Relaxed point defects in TiNb2O7 (P1)

Each is one defect in a periodic cell, named by the atoms that it adds and removes. Nearby atoms may have rearranged, and its site needn't be the most stable one. Unless it was free, the lattice is the bulk crystal's, which may come from another functional.

One O vacancy (Nb24O83Ti12, charge +2), loosely relaxed in r2SCAN:
119
Lattice="-5.6989 10.2216 0.0163 0.0029 -6.044 10.3034 9.4928 10.2189 0.0206" pbc="T T T"
Ti 1.851 10.258 0.041
Ti 3.793 16.831 0.031
Nb 0.014 3.849 0.145
Ti -1.885 6.509 0.117
Ti 5.718 6.519 0.123
Nb -1.868 10.242 0.07
Ti -5.601 10.272 0.075
Nb 5.59 10.255 0.124
Nb -1.903 14.089 0.152
Nb 5.702 14.072 0.168
O 0.051 0.355 1.795
O 1.887 6.293 1.755
O 1.839 10.65 1.798
O 3.692 16.483 1.811
O -1.889 6.322 1.852
O 5.81 6.3 1.86
O -1.881 10.576 1.865
O 5.618 10.595 1.9
O 1.889 13.783 1.852
O 0.024 3.692 1.951
O 3.864 3.738 1.955
O 5.626 13.919 1.983
O 0.167 -1.894 3.543
O 2.055 8.394 3.534
Nb 1.929 6.542 3.628
O -1.995 8.388 3.624
O 5.562 8.387 3.616
Nb -0.08 0.052 3.731
Nb 1.817 10.339 3.725
Nb 1.883 14.017 3.681
Nb 3.827 16.716 3.7
O -3.801 5.954 3.784
O 3.822 5.988 3.774
O 0.017 6.077 3.816
Nb -1.904 6.589 3.842
Ti 3.82 3.873 3.892
O -1.894 4.333 3.894
O 1.926 4.324 3.858
O 7.608 5.971 3.926
Nb 5.685 6.593 3.853
O 7.573 10.087 3.912
Nb -1.975 10.428 3.876
Nb 5.617 10.422 3.931
Ti 5.745 14.076 3.923
O 1.874 0.175 4.007
Nb 0.008 3.82 4.02
O 5.732 4.324 4.01
O -0.01 10.165 3.986
O 3.762 10.478 4.015
O 3.767 14.487 4.003
O -0.115 1.995 4.123
O 3.912 2.086 4.079
O 5.891 12.288 4.131
O 1.793 12.308 4.297
O 1.929 6.683 5.699
O -3.802 4.042 5.827
O 3.758 4.039 5.826
O -1.915 6.609 5.82
O 5.683 6.654 5.825
O 3.828 16.905 5.765
O -0.036 -0.187 5.867
O 0.061 4.085 5.917
O -1.903 10.03 5.906
O 1.903 10.034 5.877
O 5.696 9.993 5.924
Nb 0.031 -3.712 7.533
Nb 1.887 6.513 7.498
O 1.915 12.432 7.493
Nb -0.01 0.145 7.634
Nb -3.767 3.813 7.619
Nb 3.783 3.818 7.616
O 7.589 5.859 7.576
Ti -1.87 6.477 7.594
Ti 5.681 6.456 7.585
Nb 1.899 10.505 7.599
Nb 3.826 -0.029 7.68
Ti 0.01 3.877 7.694
O 3.82 6.045 7.737
O -3.781 6.05 7.749
O -0.003 6.061 7.724
Nb 5.708 10.179 7.724
O 3.773 1.988 7.812
O -0.003 2.07 7.756
O 5.728 12.198 7.809
O -1.873 4.324 8.013
O 1.889 4.338 8.016
O 5.706 4.291 8.011
O 3.794 14.521 8.005
Ti 7.605 3.947 8.05
O 1.906 8.326 8.127
O -0.033 -1.927 8.15
O -1.901 0.14 8.217
O 1.904 0.147 8.22
O 5.716 8.226 8.183
O -1.863 8.257 8.171
O 0.021 10.434 8.196
O 3.799 10.426 8.236
O -0.05 -3.991 9.822
O -3.788 4.217 9.834
O 0.021 4.205 9.801
O 5.767 6.227 9.836
O -1.873 6.256 9.843
O 1.891 6.264 9.791
O 7.613 4.136 9.867
O 3.755 4.225 9.858
O 0.011 0.014 10.013
O 3.81 0.016 10.025
O 1.909 10.305 9.959
O 5.691 10.215 10.053
O 1.912 -1.734 10.227
Nb 1.914 8.061 10.244
O 3.797 8.513 10.238
O -1.899 -1.693 10.282
Ti 1.902 0.562 10.279
O -1.893 2.297 10.273
O 5.693 2.312 10.29
O 1.901 2.351 10.272
O 0.025 8.57 10.252
O 3.826 12.565 10.277

One Ti vacancy (Nb24O84Ti11, charge -4), loosely relaxed in r2SCAN:
119
Lattice="-5.6989 10.2216 0.0163 0.0029 -6.044 10.3034 9.4928 10.2189 0.0206" pbc="T T T"
Nb -1.871 10.223 0.05
Nb 0.02 3.861 0.124
Ti -1.886 6.484 0.108
Ti 5.71 6.489 0.101
Ti 1.92 10.267 0.067
Nb 5.683 14.099 0.142
Nb -1.906 14.085 0.166
Nb 1.907 14.067 0.19
O 0.152 0.314 1.724
O -1.879 6.305 1.843
O 1.865 6.264 1.783
O 5.7 6.363 1.843
O 1.895 10.555 1.814
O 5.579 10.595 1.785
O 3.79 16.578 1.785
O 0.001 3.728 1.946
O -1.896 10.603 1.856
O 3.779 3.701 1.965
O 1.908 13.935 1.97
O 5.73 13.958 1.965
O 2.116 8.349 3.514
Nb -0.029 0.075 3.586
O -5.479 8.341 3.616
O -2.092 8.387 3.59
O 5.578 8.389 3.636
Nb 1.927 6.551 3.682
Nb 5.649 10.441 3.723
Nb 3.83 16.714 3.689
O -3.777 5.984 3.799
O 3.799 5.986 3.799
O 0.006 6.077 3.804
O 7.605 6.093 3.798
O 7.603 10.099 3.807
Nb 1.828 10.338 3.825
Ti 3.848 3.884 3.928
O 1.916 4.291 3.882
O -1.893 4.36 3.915
O 5.674 4.37 3.912
Nb -1.909 6.598 3.862
Nb 5.682 6.582 3.869
O -0.03 10.013 3.861
Nb -1.934 10.434 3.864
Ti 5.719 14.092 3.924
O 3.848 14.536 3.858
O 1.893 0.245 3.994
Nb 0.001 3.83 4.034
O 3.793 10.436 3.955
O -0.141 1.998 4.088
O 4.006 2.072 4.107
O 5.879 12.296 4.09
O 1.715 12.212 4.188
Nb 1.901 14.105 4.259
O 1.858 6.679 5.724
O -0.03 -0.179 5.84
O -3.828 4.05 5.819
O 3.769 4.057 5.831
O 5.689 6.6 5.82
O -1.865 6.653 5.808
O 1.877 9.96 5.822
O 5.707 10.049 5.848
O 3.798 16.818 5.761
O 0.036 4.061 5.926
O -1.861 10.023 5.893
O 1.997 14.448 5.954
Nb -0.093 -3.815 7.547
Nb -0.005 0.069 7.612
Nb -3.827 3.84 7.639
Ti 5.715 6.418 7.623
Ti -1.907 6.473 7.616
Nb 1.858 6.525 7.568
Nb 5.696 10.177 7.644
Nb 1.887 10.498 7.615
O 1.84 12.229 7.594
Nb 3.825 -0.006 7.683
Ti 0.016 3.844 7.733
Nb 3.833 3.862 7.659
O -3.734 6.064 7.722
O 3.767 6.075 7.728
O -0.001 2.04 7.752
O 3.81 1.995 7.772
O -0.035 6.022 7.763
O 7.552 6.373 7.849
O 5.72 12.204 7.792
O -1.877 4.293 8.03
O 1.883 4.315 8.012
O 0.088 -1.945 8.138
O 5.652 4.411 8.091
O 3.85 14.606 8.135
O -1.896 0.112 8.174
O 1.909 0.167 8.215
O -1.91 8.251 8.176
O 1.868 8.268 8.198
O 5.629 8.259 8.164
O -0.032 10.327 8.244
O 3.823 10.376 8.227
O -3.747 4.166 9.834
O 0.023 4.169 9.808
O 3.743 4.158 9.836
O 0.056 -3.962 9.865
O 1.881 6.226 9.886
O -1.871 6.252 9.858
O 5.635 6.278 9.865
O 0.003 0.019 10.009
O 3.795 0.012 10.029
O 5.705 10.24 10.038
O 1.903 10.264 10.011
O 7.643 4.312 10.141
O -1.889 -1.695 10.22
O 1.915 -1.709 10.237
O 5.723 2.277 10.211
Nb 5.78 4.172 10.228
O 3.797 12.54 10.199
Ti 3.786 14.405 10.221
Ti 1.887 0.548 10.311
O -1.868 2.268 10.299
O 1.879 2.31 10.276
O -0.006 8.547 10.302
O 3.798 8.543 10.276
Ti 3.794 10.756 10.282

One Ti vacancy (Nb24O84Ti11, charge -3, atomic moments summing to 0.9 μB), loosely relaxed in r2SCAN:
119
Lattice="-5.6989 10.2216 0.0163 0.0029 -6.044 10.3034 9.4928 10.2189 0.0206" pbc="T T T"
Nb 0.021 3.879 0.134
Ti -1.889 6.499 0.111
Ti 5.721 6.51 0.108
Nb -1.869 10.235 0.054
Nb -1.899 14.098 0.165
Nb 1.906 14.091 0.182
Nb 5.679 14.117 0.15
O 0.161 0.295 1.739
O -1.883 6.305 1.847
O 1.869 6.28 1.782
O 1.882 10.574 1.772
O 5.551 10.582 1.792
O 3.727 16.582 1.807
O 5.754 6.371 1.856
O -1.878 10.603 1.863
O 0.009 3.735 1.953
O 3.797 3.7 1.965
O 1.907 13.924 1.968
O 5.703 13.964 1.971
O 2.148 8.308 3.511
O 0.189 -1.909 3.648
Nb -0.037 0.047 3.601
O -2.074 8.374 3.597
Nb 1.925 6.47 3.681
O 5.573 8.37 3.67
Nb 1.842 10.224 3.682
Nb 5.633 10.417 3.73
Nb 3.816 16.683 3.711
O -3.793 5.964 3.792
O 3.815 5.952 3.785
O 0.003 6.057 3.808
O 7.59 10.097 3.794
Ti 3.853 3.851 3.927
O -1.898 4.339 3.915
O 1.917 4.288 3.875
O 5.694 4.324 3.932
O 7.601 6.005 3.895
Nb -1.917 6.578 3.864
Nb 5.688 6.558 3.881
O -0.013 10.004 3.886
Nb -1.939 10.408 3.866
Ti 5.715 14.065 3.932
O 3.821 14.491 3.894
O 1.894 0.219 3.992
Nb -0.012 3.805 4.035
O 3.775 10.436 3.98
O -0.141 1.978 4.092
O 4.004 2.051 4.117
O 1.72 12.169 4.118
O 5.874 12.279 4.092
Nb 1.894 13.994 4.21
O 1.871 6.699 5.713
O -0.041 -0.171 5.846
O -3.828 4.054 5.82
O 3.761 4.069 5.823
O -1.875 6.642 5.807
O 5.682 6.574 5.83
O 1.871 10.017 5.823
O 3.794 16.764 5.785
O 0.053 4.063 5.92
O -1.87 10.021 5.9
O 5.715 10.06 5.857
O 1.988 14.115 6.048
O 1.867 12.345 7.408
Nb -0.081 -3.797 7.579
Nb -0.011 0.087 7.617
Nb -3.822 3.858 7.642
Nb 3.835 3.879 7.65
Ti 5.705 6.438 7.638
Ti -1.898 6.487 7.621
Nb 1.86 6.569 7.563
Nb 5.692 10.2 7.649
Nb 1.89 10.559 7.564
Nb 3.83 0.012 7.685
Ti 0.013 3.857 7.727
O -0.025 6.042 7.749
O -3.724 6.08 7.735
O 3.759 6.091 7.729
O 3.8 2.013 7.77
O 0.001 2.054 7.758
O 7.551 6.357 7.826
O 5.724 12.222 7.807
O -1.873 4.312 8.027
O 1.884 4.329 8.037
O 5.65 4.425 8.091
O 3.856 14.621 8.145
O 0.081 -1.924 8.151
O -1.9 0.128 8.187
O 1.912 0.178 8.219
O -1.885 8.273 8.178
O 1.87 8.324 8.162
O 5.624 8.281 8.169
O -0.005 10.403 8.221
O 3.8 10.429 8.211
O -3.743 4.182 9.844
O 0.021 4.181 9.794
O 3.74 4.172 9.83
O 0.055 -3.946 9.877
O -1.86 6.268 9.857
O 1.879 6.263 9.866
O 5.632 6.295 9.866
O 0.005 0.033 10.015
O 3.806 0.031 10.029
O 1.903 10.297 9.993
O 5.693 10.257 10.048
O -1.893 -1.683 10.232
O 1.922 -1.691 10.245
O 5.73 2.294 10.199
Nb 5.787 4.191 10.234
O 7.645 4.334 10.156
O 3.788 12.554 10.201
Ti 3.797 14.417 10.24
Ti 1.89 0.556 10.298
O -1.864 2.282 10.305
O 1.879 2.322 10.27
Ti 1.924 4.223 10.295
O 0 8.577 10.294
O 3.792 8.572 10.27
Ti 3.785 10.77 10.299

One Nb vacancy (Nb23O84Ti12, charge -5), loosely relaxed in r2SCAN:
119
Lattice="-5.6989 10.2216 0.0163 0.0029 -6.044 10.3034 9.4928 10.2189 0.0206" pbc="T T T"
Nb 0.008 3.863 0.142
Ti -1.902 6.5 0.129
Ti 5.725 6.464 0.103
Nb -1.916 10.242 0.101
Nb 1.911 14.073 0.15
Nb 5.703 14.077 0.126
Nb -1.909 14.081 0.185
O 1.72 10.54 1.724
O -0.091 0.336 1.75
O 1.84 6.339 1.785
O 5.762 6.365 1.845
O 5.879 10.56 1.758
O 3.793 16.509 1.782
O 3.782 3.697 1.941
O -1.892 6.304 1.85
O -1.872 10.59 1.879
O -0.029 3.711 1.951
O 1.955 13.941 1.973
O 5.697 13.946 1.956
O 0.165 -1.873 3.533
O 2.13 8.342 3.591
O -2.084 8.392 3.572
O 5.569 8.385 3.625
Nb 1.817 10.291 3.584
Nb -0.051 0.086 3.667
Nb 1.922 6.506 3.697
Nb 5.67 10.43 3.67
Nb 3.826 16.72 3.675
O 1.87 0.251 3.84
O -3.797 5.975 3.79
O 3.812 6.013 3.754
O -0.01 6.108 3.821
O 7.619 6.075 3.821
O 3.788 10.461 3.793
O 1.862 4.339 3.856
O -1.915 4.357 3.906
O 5.74 4.373 3.917
Nb -1.93 6.629 3.899
Nb 5.685 6.576 3.874
O -0.01 10.019 3.903
Ti 5.723 14.085 3.911
O 3.822 14.526 3.888
O 7.586 10.09 3.998
Nb -1.927 10.468 3.989
O -0.164 2.013 4.111
Nb -0.017 3.851 4.054
O 1.733 12.199 4.124
O 5.858 12.293 4.078
Nb 1.873 14.034 4.069
O 4.01 2.055 4.195
Ti 3.803 3.946 4.239
O 1.904 6.621 5.746
O 3.825 16.902 5.742
O 0.067 -0.149 5.848
O -3.824 4.032 5.818
O 5.725 6.592 5.815
O -1.924 6.657 5.812
O 1.912 10.04 5.85
O 5.623 10.038 5.839
O 0.027 4.097 5.926
O 3.725 4.249 5.859
O -1.958 9.986 5.888
O 1.991 14.287 5.943
Nb 0.009 -3.701 7.535
Nb 0.006 0.197 7.62
Nb -3.773 3.812 7.631
Ti 5.679 6.333 7.614
Nb 1.992 6.391 7.573
Nb 5.711 10.125 7.631
Nb 1.885 10.301 7.623
Nb 3.811 0.26 7.694
O 3.818 1.988 7.693
O 0.002 2.099 7.732
Ti 7.569 3.858 7.747
O -3.781 6.04 7.743
O -0.041 6.057 7.749
O 7.634 6.052 7.741
Ti -1.873 6.544 7.664
Ti 0.049 3.957 7.755
O 5.688 12.188 7.779
O 1.917 12.259 7.758
O 3.857 6.337 7.861
O -1.896 4.283 8.034
O -0.004 -1.907 8.143
O -1.898 0.156 8.145
O 1.837 4.392 8.148
O 5.778 4.374 8.095
O 5.782 8.228 8.147
O 3.809 14.539 8.055
O -1.892 8.233 8.204
O 1.862 8.256 8.173
O 0.043 10.325 8.239
O 3.812 10.337 8.22
O 1.865 0.134 8.26
O -0.042 4.146 9.825
O 7.671 4.122 9.79
O -3.818 4.184 9.839
O 0.015 -3.969 9.852
O -1.912 6.227 9.861
O 1.847 6.253 9.904
O 5.777 6.255 9.859
O -0.01 0.04 10.014
O 3.802 0.024 10.026
O 1.927 10.246 10.04
O 5.702 10.217 10.023
O -1.887 -1.676 10.237
O 1.912 2.307 10.211
O 5.684 2.255 10.209
Nb 5.611 4.138 10.175
Ti 1.898 4.164 10.175
O 3.761 4.301 10.163
O 3.816 8.49 10.223
O 1.885 -1.688 10.263
Ti 1.89 0.523 10.298
O -1.94 2.272 10.306
Ti 9.47 4.192 10.286
O 0.015 8.548 10.318
Ti 3.815 10.747 10.287
O 3.847 12.519 10.265

One Nb vacancy (Nb23O84Ti12, charge -4, atomic moments summing to 0.8 μB), loosely relaxed in r2SCAN:
119
Lattice="-5.6989 10.2216 0.0163 0.0029 -6.044 10.3034 9.4928 10.2189 0.0206" pbc="T T T"
O -1.943 8.331 0.032
Nb 0.01 3.871 0.14
Ti -1.898 6.508 0.131
Ti 5.721 6.48 0.109
Nb -1.918 10.247 0.103
Nb -1.908 14.098 0.14
Nb 5.705 14.09 0.135
Nb 1.914 14.09 0.156
O 1.708 10.525 1.734
O -0.098 0.331 1.759
O 1.919 6.341 1.8
O 5.88 10.546 1.769
O 3.795 16.518 1.791
O -0.023 3.716 1.949
O 3.786 3.698 1.928
O -1.878 6.304 1.854
O 5.698 6.372 1.856
O -1.876 10.625 1.888
O 1.954 13.948 1.974
O 5.707 13.953 1.963
O -5.503 8.34 3.566
O 2.111 8.325 3.632
O -2.086 8.387 3.559
Nb 1.829 10.285 3.59
Nb -0.068 0.064 3.67
Nb 1.926 6.489 3.711
O 5.547 8.366 3.66
Nb 5.67 10.414 3.679
Nb 3.827 16.712 3.68
O 1.866 0.266 3.849
O 1.888 4.286 3.822
O -3.793 5.965 3.795
O 0.007 6.086 3.817
O 7.61 6.062 3.815
O 3.786 10.442 3.794
O 5.722 4.332 3.865
O -1.905 4.358 3.907
O 3.81 5.934 3.868
Nb -1.923 6.595 3.896
Nb 5.686 6.56 3.886
O -0.014 10.036 3.917
Ti 5.725 14.072 3.916
O 3.825 14.514 3.894
Ti 3.822 3.838 3.998
O 7.579 10.053 4.004
Nb -1.944 10.383 3.975
O -0.184 1.998 4.108
Nb -0.014 3.829 4.051
O 1.746 12.194 4.12
O 5.86 12.279 4.074
Nb 1.884 14.028 4.071
O 3.994 2.064 4.22
O 3.813 16.893 5.743
O -3.81 4.024 5.819
O 3.718 4.118 5.823
O 5.727 6.549 5.826
O 1.913 6.561 5.763
O -1.912 6.669 5.798
O 5.62 10.054 5.849
O 0.07 -0.13 5.852
O 0.046 4.092 5.918
O -1.963 9.981 5.879
O 1.913 10.059 5.854
O 1.957 14.292 5.939
Nb 0.009 -3.689 7.537
O 3.828 2.036 7.529
Nb 0.007 0.206 7.624
Nb -3.773 3.818 7.635
Nb 1.976 6.412 7.6
Ti 5.688 6.35 7.635
Nb 5.711 10.14 7.638
Nb 1.886 10.318 7.625
Nb 3.814 0.297 7.679
O -0.009 2.11 7.743
O -3.779 6.048 7.731
O -0.052 6.063 7.747
Ti -1.88 6.552 7.66
Ti 7.566 3.87 7.756
Ti 0.04 3.964 7.752
O 7.634 6.063 7.75
O 3.85 6.304 7.827
O 5.691 12.195 7.798
O 1.922 12.274 7.767
O -1.899 4.29 8.047
O 3.81 14.552 8.049
O 0.012 -1.894 8.147
O 1.83 4.4 8.148
O 5.776 4.381 8.102
O -1.895 0.16 8.157
O -1.895 8.24 8.203
O 5.771 8.238 8.154
O 1.862 8.279 8.18
O 3.812 10.349 8.233
O 0.036 10.359 8.237
O 1.877 0.178 8.26
O 7.67 4.133 9.795
O -3.818 4.198 9.843
O -0.047 4.162 9.829
O 0.021 -3.96 9.852
O -1.915 6.249 9.852
O 1.845 6.267 9.904
O 5.77 6.266 9.863
O -0.001 0.053 10.027
O 3.805 0.051 9.995
O 5.706 10.225 10.033
O 1.921 10.259 10.055
O -1.882 -1.667 10.238
O 1.914 2.318 10.208
O 5.673 2.264 10.197
Ti 1.893 4.176 10.182
Nb 5.608 4.151 10.185
O 3.756 4.316 10.169
O 3.817 8.5 10.233
O 1.894 -1.671 10.265
Ti 1.895 0.536 10.304
Ti 9.467 4.202 10.293
O 0.008 8.563 10.319
Ti 3.818 10.761 10.291
O 3.85 12.529 10.267

One interstitial O atom (Nb24O85Ti12, charge -2), loosely relaxed in r2SCAN:
121
Lattice="-5.6989 10.2216 0.0163 0.0029 -6.044 10.3034 9.4928 10.2189 0.0206" pbc="T T T"
Ti -0.017 0.052 0.012
Ti 5.704 6.516 0.06
Nb -1.885 10.256 0.105
Nb 5.715 10.25 0.097
Nb 0.004 3.866 0.163
Ti -1.877 6.548 0.182
Nb -1.904 14.089 0.162
Nb 1.906 14.083 0.172
Nb 5.692 14.091 0.158
O -1.91 8.381 0.326
O -0.147 0.299 1.75
O 1.933 6.341 1.764
O 5.694 6.359 1.832
O 1.733 10.543 1.75
O -1.761 10.772 1.845
O 3.836 16.563 1.757
O -1.936 6.215 1.927
O 5.837 10.531 1.857
O -0.021 3.73 1.971
O 3.815 3.674 1.969
O 1.897 13.916 1.984
O 5.721 13.981 1.979
O 1.887 0.198 3.504
O 3.764 10.438 3.491
O 0.125 -1.888 3.637
Nb 1.927 6.481 3.635
O -2.023 8.391 3.638
Nb 3.819 16.7 3.623
Nb -0.105 0.054 3.734
O 2.076 8.331 3.661
O 5.582 8.38 3.714
Nb 1.811 10.27 3.706
O 3.814 5.96 3.817
O 7.6 6.04 3.799
O 0.01 6.07 3.819
Nb 5.688 6.572 3.815
O -0.041 10.097 3.802
Nb -2 10.445 3.85
Ti 3.824 3.859 3.908
O 1.92 4.3 3.864
O 5.695 4.307 3.914
O -3.802 5.987 3.858
Nb -1.92 6.591 3.866
O 7.54 10.153 3.906
Ti 5.725 14.097 3.938
O 3.808 14.515 3.882
O -1.905 4.326 3.963
Nb 5.554 10.42 4.001
O -0.109 2.006 4.096
Nb -0.012 3.837 4.064
O 5.811 12.309 4.087
Nb 1.891 14.03 4.072
O 3.897 2.076 4.208
O 1.795 12.199 4.179
O 0.361 -0.041 5.754
O -3.836 4.028 5.843
O 3.761 4.069 5.846
O -1.885 6.597 5.84
O 1.894 6.612 5.75
O 5.702 6.569 5.819
O 1.99 10.068 5.832
O 3.787 16.845 5.77
O 0.054 4.08 5.939
O -2.017 10.041 5.86
O 5.255 10.202 5.884
O 1.947 14.314 5.95
O 7.59 9.46 6.707
Nb -0.001 -3.717 7.533
Nb -0.192 0.042 7.511
Nb -3.807 3.771 7.648
Nb 3.801 3.834 7.643
Ti -1.888 6.452 7.626
Nb 1.868 6.497 7.56
Ti 5.704 6.459 7.588
Nb 6.037 10.115 7.649
Nb 1.952 10.347 7.629
Nb 3.759 -0.031 7.668
O 0.091 2.023 7.671
Ti 0.008 3.79 7.742
Ti 7.596 3.87 7.738
O -3.778 6.028 7.75
O 5.656 12.165 7.743
O 3.795 1.987 7.767
O -0.025 6.029 7.768
O 3.805 6.049 7.767
O 7.583 6.063 7.775
O 1.869 12.294 7.756
O -1.89 4.24 8.044
O 1.89 4.319 8.043
O 5.708 4.329 8.002
O 3.784 14.55 8.041
O 0.06 -1.902 8.17
O 1.875 0.115 8.216
O -1.894 8.24 8.157
O 5.656 8.237 8.191
O 1.872 8.301 8.158
O 3.79 10.35 8.23
O -0.01 10.351 8.169
O -1.838 0.679 8.518
O 0.001 4.142 9.776
O 7.61 4.173 9.783
O -1.888 6.267 9.823
O 0.001 -3.971 9.862
O -3.8 4.184 9.859
O 3.787 4.196 9.87
O 5.71 6.248 9.875
O 1.881 6.253 9.874
O 3.794 -0.004 9.988
O 5.72 10.217 9.982
O 1.901 10.25 10.024
O 0.006 0.017 10.111
O -1.891 -1.675 10.202
Ti 1.868 0.55 10.228
O 1.903 2.319 10.205
O 5.691 2.275 10.225
Ti 3.817 10.78 10.199
O 3.81 12.545 10.199
O 1.909 -1.724 10.272
Ti 1.885 4.212 10.316
O 0.003 8.541 10.283
O 3.798 8.504 10.276

One interstitial O atom (Nb24O85Ti12, charge -1, atomic moments summing to 0.9 μB), loosely relaxed in r2SCAN:
121
Lattice="-5.6989 10.2216 0.0163 0.0029 -6.044 10.3034 9.4928 10.2189 0.0206" pbc="T T T"
Ti 5.706 6.515 0.084
O -1.909 8.341 0.123
Nb -1.884 10.239 0.079
Nb 5.719 10.246 0.089
Nb 0.011 3.872 0.162
Ti -1.885 6.507 0.177
Nb -1.902 14.089 0.164
Nb 1.901 14.083 0.176
Nb 5.685 14.09 0.16
O -0.197 0.324 1.735
O 1.735 10.553 1.749
O 1.944 6.35 1.783
O 5.699 6.356 1.842
O -1.763 10.673 1.835
O 3.81 16.56 1.781
O -1.938 6.26 1.917
O 5.881 10.536 1.861
O -0.005 3.721 1.971
O 3.82 3.683 1.969
O 1.889 13.911 1.988
O 5.706 13.955 1.985
O 1.892 0.175 3.485
O 3.769 10.435 3.487
O 0.121 -1.884 3.624
Nb -0.096 0.066 3.663
Nb 1.927 6.491 3.66
O 2.078 8.338 3.678
O -2.024 8.379 3.679
O 5.591 8.378 3.701
Nb 1.809 10.278 3.693
Nb 3.816 16.707 3.661
O 3.815 5.96 3.828
O 7.6 6.04 3.814
O 0.01 6.064 3.817
Nb 5.689 6.572 3.835
O -0.042 10.091 3.801
Ti 3.825 3.864 3.907
O 1.921 4.302 3.872
O 5.695 4.309 3.922
O -3.803 5.973 3.855
Nb -1.917 6.583 3.886
Nb -1.994 10.436 3.86
Nb 5.573 10.423 3.936
Ti 5.722 14.092 3.92
O 3.807 14.511 3.888
Nb -0.007 3.828 4.05
O -1.904 4.316 3.952
O 7.56 10.134 4.007
O -0.087 1.997 4.117
O 5.804 12.298 4.121
Nb 1.891 14.026 4.065
O 3.888 2.072 4.178
O 1.796 12.196 4.196
O 0.427 -0.073 5.732
O -3.842 4.02 5.841
O 3.767 4.053 5.845
O -1.887 6.585 5.848
O 1.895 6.616 5.758
O 5.703 6.589 5.832
O 1.989 10.073 5.835
O 3.788 16.86 5.776
O 0.055 4.088 5.934
O -2.012 10.051 5.869
O 5.233 10.128 5.861
O 1.948 14.328 5.949
O 7.595 9.559 6.726
Nb -0.008 -3.696 7.549
Nb -0.05 0.094 7.471
Nb -3.805 3.808 7.639
Nb 3.803 3.836 7.644
Ti -1.888 6.459 7.636
Nb 1.877 6.506 7.57
Ti 5.704 6.472 7.603
Nb 5.839 10.167 7.635
Nb 1.94 10.356 7.623
Nb 3.783 -0.023 7.674
O 0.029 2.034 7.68
Ti 0.004 3.835 7.726
Ti 7.593 3.875 7.723
O -3.781 6.028 7.749
O 1.882 12.293 7.749
O 3.796 1.986 7.784
O -0.022 6.031 7.77
O 3.806 6.047 7.766
O 7.582 6.077 7.777
O 5.673 12.177 7.78
O -1.892 4.272 8.027
O 1.891 4.318 8.041
O 5.709 4.329 8.007
O 3.783 14.552 8.052
O 0.059 -1.887 8.163
O 1.879 0.134 8.218
O -1.899 8.248 8.161
O 1.883 8.31 8.159
O 5.649 8.256 8.193
O -0.002 10.352 8.156
O 3.803 10.355 8.231
O -1.861 0.411 8.433
O 0.003 -3.961 9.849
O 0.007 4.158 9.769
O 7.608 4.179 9.768
O -1.89 6.262 9.829
O -3.81 4.193 9.86
O 3.794 4.199 9.874
O 1.883 6.257 9.868
O 5.706 6.251 9.867
O 3.799 0.003 9.989
O 5.697 10.218 10.019
O 1.901 10.253 10.022
O 0.01 0.016 10.123
O -1.896 -1.687 10.241
O 1.899 2.324 10.209
O 5.698 2.28 10.231
O 3.803 12.55 10.219
Ti -0.016 -6.001 10.284
O 1.915 -1.713 10.272
Ti 1.869 0.552 10.266
Ti 1.885 4.21 10.313
O 0.002 8.549 10.276
O 3.791 8.508 10.282
Ti 3.809 10.777 10.258
